Relaxed structures: amorphous SiO2/HfO2 with an oxide layer of 50% Ac and 50% Ga

Each slab has the added oxide between SiO2 below and HfO2 above. Learned potentials melted, quenched and relaxed it. DFT then relaxed only its middle, for up to 12 steps.

A slab (Ac4Ga4Hf24O108Si24), relaxed in r2SCAN:
164
Lattice="10.5 0 0 0 10.5 0 0 0 29" pbc="T T F"
O 7.549 8.555 5.028
O 9.002 6.321 5.209
O 10.416 8.448 5.164
O 5.518 10.246 5.372
O 6.22 2.295 5.559
Si 8.935 7.883 5.569
O 3.552 1.296 5.669
O 8.865 1.651 5.752
O 2.024 6.709 5.822
O 2.268 9.375 5.781
O 0.997 1.225 5.898
Si 5.123 1.172 6.049
O 8.237 4.099 6.019
O 0.493 4.634 5.967
Si 1.264 8.144 6.068
Si 6.49 9.203 6.107
Si 9.44 5.14 6.237
Si 2.34 0.419 6.303
Si 7.66 2.62 6.271
Si 10.136 1.412 6.722
Si 1.809 5.321 6.688
O 3.163 4.462 6.99
O 5.609 8.139 6.962
O 8.773 8.165 7.177
O 7.305 10.165 7.155
O 9.89 0.076 7.601
O 0.75 8.021 7.617
O 5.156 1.197 7.687
O 9.471 5.821 7.715
O 10.246 2.674 7.751
O 2.434 0.303 7.913
O 7.465 2.416 7.875
Si 8.641 9.618 7.879
O 1.423 5.681 8.241
O 5.323 3.706 8.387
Si 4.047 4.688 8.382
O 4.529 6.225 8.393
Si 0.167 6.698 8.414
Si 5.025 7.752 8.438
Si 6.013 2.256 8.584
O 3.753 8.69 8.854
Si 2.92 10.115 9.297
Si 10.409 2.723 9.354
O 6.268 7.79 9.483
O 8.391 9.453 9.45
O 3.247 3.916 9.587
O 1.354 2.218 9.865
O 10.19 7.138 9.86
O 3.589 0.979 10.002
O 9.358 1.679 10.011
O 10.119 4.178 10.013
O 6.197 1.839 10.133
Si 2.895 2.472 10.291
Si 7.266 8.712 10.343
O 1.749 9.647 10.34
O 6.323 9.799 11.06
Si 6.336 0.905 11.449
Si 9.667 7.262 11.378
O 8.148 7.902 11.451
Si 9.378 1.505 11.618
Si 10.24 4.362 11.643
O 3.164 2.747 11.86
Si 1.089 9.68 11.863
O 10.485 0.392 12.025
O 9.525 5.78 12.017
O 7.89 1.031 12.057
O 1.258 4.505 12.073
O 0.23 8.263 12.096
O 9.626 2.981 12.272
O 5.404 1.002 12.714
Si 2.648 4.027 12.791
O 3.533 5.322 12.934
O 2.225 9.728 12.984
Ac 2.918 7.368 14.03
Ac 7.058 9.837 14.098
O 2.33 3.204 14.175
Ac 3.592 0.897 14.5
O 4.928 8.733 14.605
O 1.097 5.826 14.905
O 9.862 3.591 15.347
Ga 1.149 3.968 15.412
O 9.055 0.088 15.472
O 5.497 5.389 15.475
O 5.825 0.728 15.565
Ga 9.595 1.85 15.979
O 0.613 8.493 16.216
Ga 0.254 6.68 16.251
O 8.952 6.949 16.266
O 7.092 8.861 16.293
O 0.958 1.693 16.429
O 3.351 7.289 16.436
O 3.232 9.867 16.374
Ac 7.591 4.812 16.616
O 7.909 2.326 16.667
Hf 5.06 8.678 16.654
O 2.357 4.438 16.784
Hf 4.228 5.426 16.89
Hf 9.052 9.017 16.874
Ga 6.867 0.845 17.142
O 5.315 3.855 17.735
Hf 2.047 8.994 17.652
O 5.57 6.875 17.819
O 5.467 10.3 18.003
O 0.69 6.498 18.126
O 0.256 10.094 18.136
O 8.235 0.11 18.226
O 0.019 3.375 18.28
Hf 1.221 1.584 18.429
Hf 1.72 4.633 18.736
O 8.803 8.251 18.805
O 2.613 0.169 18.907
O 3.548 8.366 18.901
O 3.404 5.621 19.004
O 2.572 2.883 19.116
O 8.58 5.312 19.107
O 7.409 2.907 19.401
Hf 5.485 3.329 19.592
Hf 9.827 6.779 19.675
Hf 4.812 6.892 19.695
Hf 9.492 10.072 19.727
Hf 4.426 10.211 19.715
Hf 9.223 3.508 19.793
O 10.389 1.481 20.096
O 5.311 1.444 20.275
O 0.383 5.006 20.32
O 5.741 5.157 20.33
O 0.275 8.556 20.334
O 5.629 8.634 20.343
O 4.29 3.308 21.927
O 9.542 3.311 21.917
O 4.291 6.804 21.926
O 9.542 6.803 21.916
O 4.295 10.304 21.925
O 9.545 10.303 21.916
O 1.57 3.299 22.118
O 6.817 3.303 22.122
O 1.57 6.799 22.121
O 6.819 6.802 22.122
O 1.572 10.3 22.115
O 6.819 10.302 22.117
Hf 0.46 1.548 22.401
Hf 5.707 1.552 22.41
Hf 0.456 5.05 22.404
Hf 5.705 5.053 22.412
Hf 0.459 8.548 22.401
Hf 5.708 8.553 22.41
Hf 3.04 3.298 23.511
Hf 8.294 3.303 23.504
Hf 3.042 6.798 23.511
Hf 8.296 6.801 23.505
Hf 3.042 10.298 23.508
Hf 8.296 10.301 23.502
O 1.895 1.547 23.932
O 4.338 1.552 23.882
O 7.15 1.551 23.932
O 9.589 1.554 23.87
O 1.894 5.047 23.933
O 4.335 5.053 23.885
O 7.148 5.052 23.935
O 9.588 5.055 23.878
O 1.895 8.55 23.932
O 4.337 8.551 23.881
O 7.149 8.553 23.933
O 9.59 8.551 23.873

A slab (Ac4Ga4Hf24O108Si24), relaxed in r2SCAN:
164
Lattice="10.5 0 0 0 10.5 0 0 0 29" pbc="T T F"
O 6.747 2.186 5.347
O 5.884 4.93 5.261
O 7.482 9.965 5.413
O 4.007 6.961 5.546
O 6.456 7.503 5.559
O 4.28 2.982 5.71
O 2.395 1.121 5.829
O 2.08 8.963 5.754
Si 5.82 3.424 5.917
O 1.711 3.65 5.913
O 1.597 6.34 5.883
Si 5.43 6.338 5.989
Si 7.099 0.85 6.214
Si 2.645 7.499 6.235
Si 7.484 8.54 6.225
O 9.919 5.189 6.333
O 8.898 7.745 6.272
Si 2.865 2.581 6.35
Si 1.023 4.974 6.524
Si 1.762 10.338 6.584
O 0.201 0.15 6.913
O 5.765 0.5 7.113
O 8.332 1.097 7.234
Si 9.241 6.435 7.162
O 6.34 3.605 7.458
O 5.428 6.012 7.604
O 2.886 7.628 7.84
O 7.07 8.876 7.773
O 3.097 2.569 7.949
O 7.943 5.783 7.853
Si 9.657 0.679 8.044
O 2.472 10.2 8.028
O 1.308 4.886 8.126
Si 6.574 5.019 8.241
O 10.321 6.966 8.283
Si 6.027 9.979 8.364
O 10.076 2.051 8.838
Si 3.154 8.936 8.762
O 4.735 9.194 8.892
Si 0.273 5.58 9.178
O 5.309 2.367 9.275
Si 3.792 2.968 9.318
O 9.493 4.547 9.269
O 9.603 10.088 9.268
O 3.841 4.564 9.628
O 6.706 0.202 9.653
O 6.329 5.139 9.845
Si 9.407 3.056 9.916
O 7.806 2.646 10.119
Si 6.478 1.742 10.168
O 2.616 8.48 10.177
O 3.266 2.27 10.697
Si 4.936 5.132 10.72
O 0.837 5.632 10.687
Si 9.824 10.069 10.902
O 10.31 3.214 11.237
O 0.872 9.943 11.38
O 4.596 6.473 11.544
O 9.174 0.894 11.56
O 5.742 1.5 11.646
O 9.081 8.786 11.572
Si 2.195 9.032 11.642
O 5.067 3.939 11.838
Si 4.372 2.457 11.883
Si 0.204 4.662 11.913
Ac 5.66 8.759 12.063
O 3.411 10.008 12.113
O 9.345 5.341 12.388
O 2.034 7.786 12.673
Ga 8.111 1.255 12.989
O 1.285 4.355 13.045
Si 8.621 8.818 13.162
O 7.507 10.037 13.212
O 3.681 2.375 13.313
Ga 3.492 6.774 13.324
O 7.718 7.502 13.314
O 7.67 2.618 13.915
Ga 8.551 5.904 13.873
O 4.495 8.187 13.902
Ga 2.502 3.74 14.189
O 9.802 9.046 14.229
O 3.615 5.217 14.292
Ac 3.088 0.101 14.51
O 7.23 5.24 14.886
O 5.405 0.969 15
Ac 5.716 3.517 14.968
O 9.885 6.289 15.159
O 2.484 2.548 15.6
Hf 0.111 7.991 15.734
O 1.834 9.054 15.821
O 7.021 9.516 16.032
Si 5.797 0.014 16.224
O 4.287 10.097 16.778
Ac 7.971 5.815 17.141
O 9.32 8.106 17.243
O 6.514 3.685 17.448
O 3.875 4.218 17.515
O 6.407 0.774 17.619
O 9.196 3.74 17.6
O 1.254 7.366 17.589
O 1.663 0.609 17.718
O 9.092 0.635 17.672
Hf 2.475 2.557 17.69
O 1.32 4.223 17.687
O 3.814 7.429 17.677
Hf 2.635 9.136 17.773
O 6.659 7.718 17.88
Hf 7.86 9.393 17.946
Hf 2.674 5.789 18.126
Hf 7.993 2.289 18.164
O 4.072 2.137 18.923
Hf 5.302 4.055 19.101
Hf 0.086 0.578 19.161
Hf 10.437 4.094 19.198
O 9.434 5.909 19.16
Hf 5.242 7.484 19.201
Hf 10.467 7.606 19.216
Hf 5.182 0.516 19.309
O 4.088 9.362 19.321
O 1.369 2.4 19.549
O 4.076 5.74 19.548
O 6.548 5.682 19.545
O 1.42 9.253 19.531
O 9.382 9.33 19.452
O 9.358 2.278 19.639
O 6.589 2.337 19.697
O 1.4 5.847 19.711
O 6.672 9.514 19.658
O 0.242 0.586 21.304
O 5.493 0.584 21.306
O 0.238 4.074 21.314
O 5.489 4.073 21.308
O 0.24 7.572 21.304
O 5.491 7.574 21.302
O 2.767 0.576 21.495
O 8.017 0.58 21.502
O 2.763 4.072 21.508
O 8.014 4.077 21.511
O 2.763 7.57 21.492
O 8.014 7.578 21.499
Hf 1.647 2.324 21.794
Hf 6.899 2.327 21.796
Hf 1.646 5.821 21.793
Hf 6.899 5.826 21.791
Hf 1.651 9.324 21.781
Hf 6.901 9.328 21.789
Hf 4.233 0.573 22.886
Hf 9.486 0.577 22.889
Hf 4.234 4.071 22.891
Hf 9.482 4.076 22.897
Hf 4.231 7.571 22.881
Hf 9.483 7.576 22.886
O 0.274 9.328 23.248
O 0.275 2.323 23.268
O 3.083 2.319 23.32
O 5.522 2.325 23.265
O 8.335 2.326 23.325
O 0.273 5.828 23.265
O 3.084 5.826 23.317
O 5.522 5.825 23.258
O 8.333 5.831 23.319
O 3.084 9.321 23.306
O 5.522 9.324 23.253
O 8.335 9.327 23.317

A slab (Ac4Ga4Hf24O108Si24), relaxed in r2SCAN:
164
Lattice="10.5 0 0 0 10.5 0 0 0 29" pbc="T T F"
O 0.84 8.941 5.165
O 9.098 7.178 5.408
O 3.725 9.862 5.429
O 5.346 7.885 5.484
O 6.382 10.398 5.619
O 1.665 0.791 5.732
O 8.989 4.465 5.67
O 8.192 1.866 5.825
O 2.261 3.598 5.897
O 4.191 5.452 5.861
O 6.791 5.821 5.885
Si 9.937 8.491 5.944
Si 2.143 9.735 5.87
O 8.937 9.77 6.034
Si 5.168 9.394 6.052
Si 8.383 5.905 6.154
Si 7.77 0.373 6.333
Si 5.375 6.476 6.283
Si 1.586 2.216 6.495
Si 9.028 3.075 6.522
O 0.037 2.566 6.7
Si 2.922 4.879 6.689
O 1.899 6.135 6.927
O 2.336 8.826 7.231
O 10.449 7.977 7.399
Si 1.474 7.513 7.707
O 5.347 9.317 7.681
O 8.534 5.994 7.78
O 7.542 0.557 7.929
O 2.355 1.893 7.881
O 5.153 6.781 7.88
O 8.458 3.424 8.02
O 3.437 4.273 8.119
Si 5.214 8.133 8.795
Si 2.932 2.97 8.934
Si 8.52 4.809 8.89
O 1.548 7.295 9.289
Si 8.253 0.784 9.384
O 9.816 1.387 9.542
O 9.984 4.997 9.535
O 1.649 3.548 9.703
O 4.02 7.847 9.887
O 3.744 2.106 10.025
O 6.335 8.174 9.989
O 7.426 4.881 10.06
O 8.285 9.959 10.369
O 7.455 1.654 10.541
Si 0.564 4.362 10.507
Si 1.142 7.176 10.825
Si 5.188 7.59 11.043
Si 10.397 1.695 11.055
O 10.138 7.676 11.082
O 3.373 10.129 11.059
O 1.432 1.23 11.234
Si 3.058 1.193 11.194
O 1.279 5.595 11.281
O 5.45 6.052 11.357
O 10.369 3.279 11.491
Si 6.945 5.422 11.534
Si 7.936 0.469 11.651
O 2.083 7.933 11.905
O 7.818 6.737 11.964
O 9.483 0.92 12.18
Si 3.188 9.061 12.29
Si 9.245 7.364 12.421
O 4.71 8.39 12.384
O 3.69 1.649 12.581
O 6.937 4.346 12.691
O 6.966 0.168 12.824
O 3.624 4.302 12.904
O 9.981 6.239 13.335
O 9.076 8.634 13.379
Si 3.842 2.911 13.557
O 2.814 9.766 13.667
Ac 1.672 5.268 14
O 5.242 2.597 14.322
Ga 6.487 3.946 14.405
Ac 0.354 9.914 14.415
Ac 5.385 10.378 14.505
O 2.661 2.756 14.732
O 3.139 6.84 14.753
O 8.16 3.815 15.14
Ac 8.741 6.347 15.454
O 5.834 5.225 15.645
Ga 4.646 6.663 15.588
O 10.179 1.263 15.867
O 5.652 8.231 15.892
Ga 8.631 2.302 16.006
O 0.209 4.934 15.958
O 10.477 8.2 15.961
O 7.075 1.269 16.118
Ga 3.175 2.268 16.384
O 4.232 0.768 16.52
O 4.373 3.213 17.509
O 1.802 2.735 17.596
O 4.371 6.474 17.57
O 9.559 3.002 17.665
O 1.58 10.071 17.712
Hf 5.821 1.433 17.753
O 6.901 3.212 17.827
O 1.596 6.543 17.843
O 6.969 6.513 17.765
O 9.579 6.486 17.763
O 9.5 10.009 17.787
Hf 0.314 4.829 17.916
Hf 0.257 8.289 17.94
O 6.55 9.987 17.948
Hf 0.186 1.183 17.962
Hf 5.635 4.829 18.017
Hf 5.723 8.161 17.951
O 4.053 8.497 19.037
O 4.09 1.217 19.189
Hf 2.967 6.586 19.216
Hf 3.02 3.038 19.303
Hf 8.252 3.056 19.338
Hf 8.153 10.028 19.296
Hf 2.819 10.121 19.311
Hf 8.271 6.514 19.358
O 9.337 1.287 19.515
O 4.147 4.807 19.46
O 9.391 4.755 19.515
O 9.335 8.273 19.511
O 1.627 4.655 19.631
O 1.544 1.316 19.745
O 6.826 1.355 19.681
O 6.817 8.197 19.749
O 1.61 8.311 19.743
O 6.817 4.839 19.757
O 2.719 3.034 21.408
O 7.967 3.045 21.399
O 2.72 6.54 21.406
O 7.97 6.531 21.399
O 2.717 10.036 21.407
O 7.965 10.033 21.398
O 0.193 3.038 21.593
O 5.441 3.038 21.594
O 0.196 6.539 21.598
O 5.444 6.537 21.592
O 0.191 10.038 21.593
O 5.439 10.038 21.595
Hf 1.31 1.288 21.889
Hf 6.556 1.288 21.882
Hf 1.313 4.788 21.89
Hf 6.564 4.787 21.885
Hf 1.312 8.289 21.891
Hf 6.559 8.288 21.881
Hf 3.978 3.036 22.989
Hf 9.225 3.037 22.983
Hf 3.981 6.536 22.988
Hf 9.225 6.535 22.985
Hf 3.975 10.036 22.99
Hf 9.223 10.036 22.982
O 7.933 1.289 23.347
O 2.684 1.286 23.361
O 5.127 1.287 23.414
O 10.374 1.287 23.411
O 2.689 4.789 23.36
O 5.131 4.787 23.412
O 7.936 4.789 23.36
O 10.378 4.785 23.413
O 2.687 8.289 23.363
O 5.129 8.286 23.411
O 7.935 8.285 23.351
O 10.375 8.289 23.415

A slab (Ac4Ga4Hf24O108Si24), relaxed in r2SCAN:
164
Lattice="10.5 0 0 0 10.5 0 0 0 29" pbc="T T F"
O 9.739 0.756 5.058
O 1.187 9.284 5.187
O 9.006 8.667 5.385
O 8.738 3.546 5.484
O 8.251 6.157 5.469
Si 10.173 9.781 5.644
O 2.245 6.961 5.844
O 3.973 8.956 5.787
O 6.047 0.08 5.902
Si 9.345 2.083 5.968
O 5.645 2.652 5.994
O 3.972 4.904 5.993
O 6.487 8.022 6.056
Si 2.411 8.58 6.059
Si 8.047 7.609 6.182
Si 8.325 4.835 6.406
O 3.032 2.526 6.512
Si 5.438 9.182 6.462
O 0.265 2.458 6.634
Si 4.377 3.445 6.626
Si 6.451 1.424 6.706
O 8.058 1.578 6.828
Si 2.793 5.747 6.773
O 1.712 4.614 7.244
Si 1.647 2.975 7.267
O 6.914 4.845 7.253
O 10.213 9.863 7.265
O 9.506 5.06 7.519
O 2.159 9.079 7.595
O 8.411 7.379 7.791
O 3.34 6.514 8.085
O 5.422 9.258 8.105
O 5.941 1.275 8.239
O 4.755 3.789 8.186
O 0.404 7.352 8.188
Si 0.667 8.96 8.209
Si 9.608 6.411 8.417
Si 6.05 4.673 8.634
O 1.731 2.239 8.696
O 5.584 6.187 9.133
Si 5.908 10.419 9.156
O 0.82 10.093 9.43
Si 4.047 6.376 9.544
Si 1.256 1.135 9.833
O 9.402 5.877 9.904
O 7.349 10.245 9.876
O 6.643 4.054 9.987
O 4.809 10.424 10.355
O 3.339 7.409 10.534
O 0.068 1.852 10.719
O 4.733 2.492 10.736
O 8.533 8.095 10.666
O 2.527 1.027 10.816
O 0.568 7.562 10.814
O 4.287 5.011 11.04
Si 9.582 6.948 11.131
Si 4.069 1.121 11.226
Si 5.56 3.785 11.193
Si 8.102 9.57 11.166
Si 1.944 7.39 11.589
O 9.484 10.264 11.685
Si 10.054 1.224 12.146
O 2.014 5.826 12.061
O 7.096 9.448 12.414
Si 3.384 5.128 12.547
O 6.196 3.768 12.623
O 9.368 6.359 12.566
O 2.244 8.527 12.603
O 4.329 0.833 12.778
Ac 4.571 8.846 12.898
O 8.884 1.973 13.031
O 3.094 3.635 13.087
O 0.834 1.166 13.172
O 4.202 6.13 13.503
Ga 1.581 2.746 13.779
O 6.801 7.089 13.895
Ac 8.401 4.765 13.985
Ga 7.595 8.758 14.151
O 0.276 3.872 14.449
Ga 8.828 1.082 14.682
O 9.066 9.737 14.713
Ac 5.09 2.345 14.789
Ga 5.551 6.123 14.841
O 6.037 9.495 14.852
O 3.26 9.154 15.063
O 6.053 4.473 15.274
O 2.27 2.288 15.466
O 7.506 1.75 15.772
O 8.595 6.208 15.938
Ac 1.153 10.023 15.904
O 10.132 1.641 16.003
Hf 4.768 9.129 16.306
Hf 0.867 3.484 16.387
O 4.96 6.983 16.43
O 4.643 0.742 16.508
O 1.325 5.457 16.599
O 9.342 3.762 17.419
Hf 8.623 1.681 17.541
O 0.554 8.035 17.545
O 3.611 4.206 17.705
Hf 8.504 5.816 17.747
Si 1.141 6.511 17.799
O 3.365 9.516 17.882
O 6.211 9.52 17.887
O 9.719 10.474 17.941
O 6.633 5.02 18.121
Hf 4.727 5.766 18.082
Hf 4.954 0.674 18.427
O 6.495 1.995 18.39
O 1.142 2.87 18.369
O 2.589 6.746 18.592
O 10.404 5.842 18.683
O 8.302 7.608 18.75
Hf 9.946 9.012 19.219
O 3.577 1.64 19.372
Hf 2.985 3.446 19.443
O 5.021 7.297 19.398
O 8.697 2.357 19.456
Hf 10.191 3.816 19.518
Hf 6.812 3.559 19.611
Hf 3.177 8.519 19.565
Hf 6.678 8.576 19.559
O 4.88 4.43 19.982
O 8.374 4.797 20.04
O 1.345 9.393 19.958
O 4.888 9.806 20.081
O 8.273 9.791 20.098
O 1.453 4.548 20.199
O 3.134 3.378 21.71
O 6.622 3.376 21.713
O 10.11 3.378 21.707
O 3.144 8.63 21.703
O 6.634 8.627 21.708
O 10.124 8.628 21.705
O 3.13 0.657 21.896
O 6.628 0.657 21.905
O 10.125 0.656 21.898
O 3.132 5.905 21.906
O 6.628 5.906 21.911
O 10.127 5.903 21.905
Hf 1.377 4.797 22.19
Hf 4.88 4.792 22.199
Hf 8.374 4.791 22.196
Hf 1.379 10.047 22.183
Hf 4.88 10.043 22.186
Hf 8.376 10.042 22.189
Hf 3.126 2.128 23.291
Hf 6.624 2.129 23.298
Hf 10.121 2.129 23.29
Hf 3.135 7.383 23.29
Hf 6.633 7.383 23.297
Hf 10.13 7.381 23.291
O 1.375 0.988 23.708
O 4.872 0.982 23.714
O 8.377 0.983 23.716
O 1.369 3.428 23.657
O 4.874 3.425 23.675
O 8.368 3.426 23.674
O 1.381 6.241 23.714
O 4.88 6.237 23.722
O 8.383 6.235 23.72
O 1.385 8.681 23.654
O 4.885 8.679 23.666
O 8.381 8.678 23.668

A slab (Ac4Ga4Hf24O108Si24), relaxed in r2SCAN:
164
Lattice="10.5 0 0 0 10.5 0 0 0 29" pbc="T T F"
O 8.508 2.124 5.25
O 0.157 7.94 5.218
O 2.84 7.321 5.3
O 8 7.351 5.261
O 0.565 1.267 5.404
O 2.162 9.77 5.414
O 5.884 2.443 5.489
O 5.411 6.386 5.465
O 3.276 1.653 5.621
O 7.429 4.682 5.618
O 9.048 9.944 5.616
Si 1.643 8.293 5.797
Si 9.534 1 5.883
Si 7.337 3.072 5.923
Si 6.974 6.236 5.936
Si 9.2 8.319 5.867
Si 1.981 0.748 6.03
Si 3.934 6.487 6.159
Si 4.66 1.943 6.439
O 3.195 5.057 6.384
O 4.979 0.571 7.255
O 1.437 8.235 7.394
O 9.583 1.3 7.486
O 7.467 2.858 7.531
O 4.41 3.12 7.529
O 7.012 6.582 7.538
O 9.196 7.953 7.47
O 4.149 7.168 7.601
O 1.915 0.639 7.675
Si 3.121 4.091 7.672
O 1.792 3.168 7.804
O 7.395 0.229 8.101
Si 8.22 1.629 8.29
Si 5.835 0.018 8.508
Si 8.152 7.243 8.498
O 5.662 8.934 8.735
Si 1.863 1.843 8.767
O 8.898 5.823 8.938
Si 1.669 8.444 8.934
Si 4.355 8.019 8.984
O 3.156 4.841 9.1
O 3.149 9.107 9.11
O 1.632 6.922 9.424
O 3.234 1.836 9.651
O 8.209 2.003 9.832
O 5.581 0.785 9.902
O 0.724 1.809 9.899
O 8.071 8.086 9.877
O 0.693 9.294 9.866
O 0.583 4.643 9.962
Si 1.965 5.473 10.004
Si 9.622 5.284 10.264
O 4.314 7.31 10.45
Si 4.26 1.194 10.64
O 8.718 4.232 11.08
Si 8.244 2.662 11.328
O 9.778 6.546 11.259
Si 8.709 7.804 11.402
Si 0.571 1.732 11.537
O 2.519 5.688 11.491
Si 0.835 9.25 11.51
Si 3.344 7.078 11.8
O 2.107 8.249 11.916
O 1.127 0.27 11.975
O 9.531 1.887 11.978
O 9.802 8.91 11.955
O 4.093 0.96 12.122
O 6.993 2.809 12.275
O 1.418 2.887 12.298
O 7.567 7.433 12.411
O 4.222 6.761 13.085
Ac 7.512 5.284 13.505
O 0.301 5.056 13.621
Si 1.244 3.738 13.724
O 2.761 4.133 14.148
Ga 0.598 6.86 14.132
Ac 4.216 2.029 14.279
O 2.448 0.313 14.504
O 5.335 4.445 14.629
Ga 3.709 5.721 14.59
O 0.613 8.756 14.568
O 0.667 2.71 14.832
O 9.364 6.897 14.807
O 2.209 6.883 14.981
Ga 0.772 0.882 15.077
O 4.377 8.792 15.295
O 9.561 0.336 15.417
Hf 9.268 8.833 15.603
Hf 2.487 9.013 15.619
O 6.781 6.66 15.683
O 7.386 9.501 15.65
O 7.888 4.207 15.8
Ga 6.015 8.335 15.894
O 4.978 1.313 16.35
O 4.194 5.886 16.407
Hf 6.097 4.916 16.475
O 1.383 0.096 16.721
Ac 9.7 5.458 16.883
Ac 7.655 1.249 16.986
O 9.66 8.026 17.406
O 2.681 8.318 17.637
O 5.989 3.187 17.775
O 5.746 8.352 17.76
O 9.817 2.244 17.94
O 2.56 2.8 17.892
Hf 4.208 6.941 18.13
Hf 4.398 1.704 18.209
Hf 1.118 1.289 18.275
O 5.814 5.693 18.465
O 8.252 4.779 18.734
O 8.137 10.05 18.697
O 0.54 4.753 18.843
O 2.968 0.434 18.971
O 5.783 0.552 18.978
O 3.152 5.766 19.255
Hf 9.547 8.771 19.357
Hf 6.324 9.221 19.449
O 0.52 10.22 19.356
Hf 9.573 3.483 19.543
Hf 2.371 4.049 19.505
Hf 6.343 4.085 19.536
Hf 2.35 9.093 19.522
O 4.391 3.052 19.892
O 4.299 8.219 19.924
O 7.752 2.647 20.041
O 0.818 7.817 20.014
O 7.83 7.888 20.046
O 0.907 2.521 20.066
O 2.571 3.88 21.655
O 6.068 3.887 21.653
O 9.569 3.881 21.65
O 2.571 9.129 21.654
O 6.069 9.136 21.651
O 9.566 9.132 21.651
O 2.568 1.352 21.847
O 6.068 1.359 21.845
O 9.569 1.355 21.847
O 2.568 6.601 21.848
O 9.569 6.604 21.842
O 6.068 6.609 21.852
Hf 0.82 2.469 22.136
Hf 4.318 2.472 22.136
Hf 7.819 2.473 22.134
Hf 0.819 7.718 22.134
Hf 4.317 7.721 22.138
Hf 7.819 7.723 22.134
Hf 2.568 5.132 23.24
Hf 6.068 5.135 23.239
Hf 9.568 5.135 23.234
Hf 2.568 10.382 23.238
Hf 6.068 10.386 23.235
Hf 9.567 10.383 23.236
O 0.818 3.838 23.608
O 4.319 3.84 23.611
O 7.819 3.841 23.608
O 0.817 9.088 23.605
O 4.32 9.09 23.611
O 7.819 9.091 23.609
O 0.818 1.03 23.666
O 4.318 1.032 23.662
O 7.817 1.033 23.66
O 0.815 6.281 23.663
O 4.316 6.281 23.666
O 7.821 6.283 23.661

A slab (Ac4Ga4Hf24O108Si24), relaxed in r2SCAN:
164
Lattice="10.5 0 0 0 10.5 0 0 0 30" pbc="T T F"
O 2.934 7.616 5.465
O 2.021 5.082 5.619
O 2.283 10.496 5.833
O 10.009 3.853 5.984
O 4.697 5.555 6.023
Si 3.159 6.142 6.149
O 1.854 2.555 6.239
O 7.084 4.106 6.239
Si 2.674 8.983 6.347
Si 1.091 3.98 6.417
O 6.705 0.15 6.598
Si 2.622 1.268 6.817
O 4.266 1.364 6.805
Si 8.585 3.684 6.83
O 9.384 10.019 6.794
Si 6.032 5.204 6.913
O 4.204 9.258 6.924
Si 5.177 0.056 7.204
O 8.49 2.088 7.174
O 6.965 6.523 7.167
O 1.292 8.655 7.178
Si 8.154 0.487 7.325
O 9.471 7.399 7.397
Si 10.236 8.835 7.59
O 2.877 6.383 7.736
O 1.141 4.42 7.983
O 8.774 4.814 8.011
Si 8.352 6.4 8.029
O 2.164 1.002 8.377
O 5.543 4.683 8.387
Si 2.068 5.465 8.8
O 5.476 10.496 8.767
O 8.065 0.122 8.903
O 10.206 9.215 9.17
O 1.052 6.446 9.55
O 8.148 6.826 9.576
O 3.25 4.782 9.706
Si 4.87 4.628 9.857
Si 2.182 1.228 10.033
Si 9.11 10.094 9.994
Si 4.908 0.051 10.264
O 3.748 1.155 10.374
O 1.548 2.671 10.437
O 5.315 3.219 10.492
O 4.367 9.099 10.745
O 9.605 0.912 10.763
O 5.431 5.766 10.87
Si 8.532 7.441 11.009
O 8.387 9.067 11.028
O 1.555 0.132 11.067
O 6.111 0.708 11.142
O 7.79 2.806 11.21
Si 1.017 6.55 11.158
Si 6.249 2.31 11.431
O 10.003 7.015 11.531
O 2.363 7.365 11.539
O 1.137 5.058 11.704
Si 1.228 3.464 11.837
Si 9.039 1.954 11.857
Si 3.61 8.321 11.981
O 7.435 6.981 12.109
O 10.177 3.062 12.245
Si 5.916 6.34 12.309
O 4.842 7.524 12.707
Si 1.432 10.126 12.655
O 0.078 9.334 12.891
O 2.897 9.395 12.936
O 5.876 2.509 12.973
O 2.316 3.208 12.955
O 8.506 1.316 13.201
O 6.096 5.404 13.582
O 1.432 0.699 13.873
Ac 8.509 9.656 14.122
Ac 8.49 4.344 14.297
Si 5.653 1.884 14.437
Ga 2.416 2.146 14.384
O 6.062 0.313 14.732
O 4.12 1.92 14.866
O 3.158 6.925 15.068
O 0.439 5.074 15.189
O 6.565 2.814 15.427
O 0.048 7.971 15.55
O 7.953 6.377 15.578
Ac 5.397 6.577 15.754
O 9.204 0.45 15.945
Hf 1.527 6.612 15.929
O 1.607 2.221 16.036
O 9.375 3.126 16.045
Ga 5.137 10.331 16.302
Ac 0.974 10.179 16.405
Ga 9.213 7.159 16.641
O 3.578 9.427 16.649
O 6.247 8.88 16.712
Hf 0.657 3.78 16.762
O 4.849 4.512 17.024
O 2.189 5.139 17.133
Ga 5.844 2.999 17.156
O 4.853 1.387 17.444
Hf 8.834 1.7 17.476
O 9.008 8.668 17.604
O 9.942 5.886 17.793
O 7.433 3.4 17.977
O 1.714 7.528 18.012
O 7.39 0.614 18.308
O 10.371 0.71 18.36
Hf 7.355 9.188 18.398
O 2.093 3.13 18.522
O 9.944 3.353 18.495
Hf 3.372 8.591 18.506
Hf 3.547 4.887 18.564
O 4.419 6.728 18.602
O 7.237 6.628 18.813
O 2.325 10.345 18.803
Hf 3.398 1.594 18.906
Hf 8.436 4.921 18.888
O 5.197 9.108 19.399
O 4.649 3.415 19.473
Hf 0.904 6.917 19.953
O 0.001 8.584 20.027
Hf 0.69 3.358 20.104
Hf 0.405 0.036 20.217
O 2.197 5.083 20.217
Hf 5.851 7.202 20.17
O 9.97 5.174 20.424
O 2.752 8.048 20.441
O 4.357 1.103 20.53
O 1.861 1.664 20.467
O 7.334 8.992 20.5
O 7.461 4.386 20.605
O 9.792 1.702 20.738
Hf 5.704 3.586 21.245
O 4.837 5.633 21.245
Hf 5.746 10.287 21.294
O 6.649 1.829 21.532
O 7.214 6.779 21.73
O 5.2 8.298 21.948
O 1.672 10.107 21.946
O 1.308 3.462 22.071
O 1.526 6.722 22.086
O 9.683 10.082 22.07
Hf 2.884 1.47 22.208
Hf 8.523 5.15 22.326
O 9.569 6.94 22.324
Hf 8.49 1.327 22.36
O 3.932 3.289 22.361
Hf 2.827 5.083 22.386
Hf 3.115 8.507 22.395
O 9.178 3.246 22.565
O 4.111 10.431 22.633
Hf 8.186 8.45 22.731
O 7.183 10.243 22.729
O 6.614 4.663 23.105
Hf 5.74 6.527 23.184
O 3.745 6.673 23.446
Hf 0.491 10.18 23.659
Hf 0.315 3.295 23.765
Hf 0.429 6.833 23.785
O 1.703 1.512 23.871
O 1.784 8.558 24.025
O 9.699 1.33 24.053
O 1.696 4.937 24.094
O 9.719 5.121 24.106
O 7.016 7.653 24.136
O 9.757 8.59 24.209
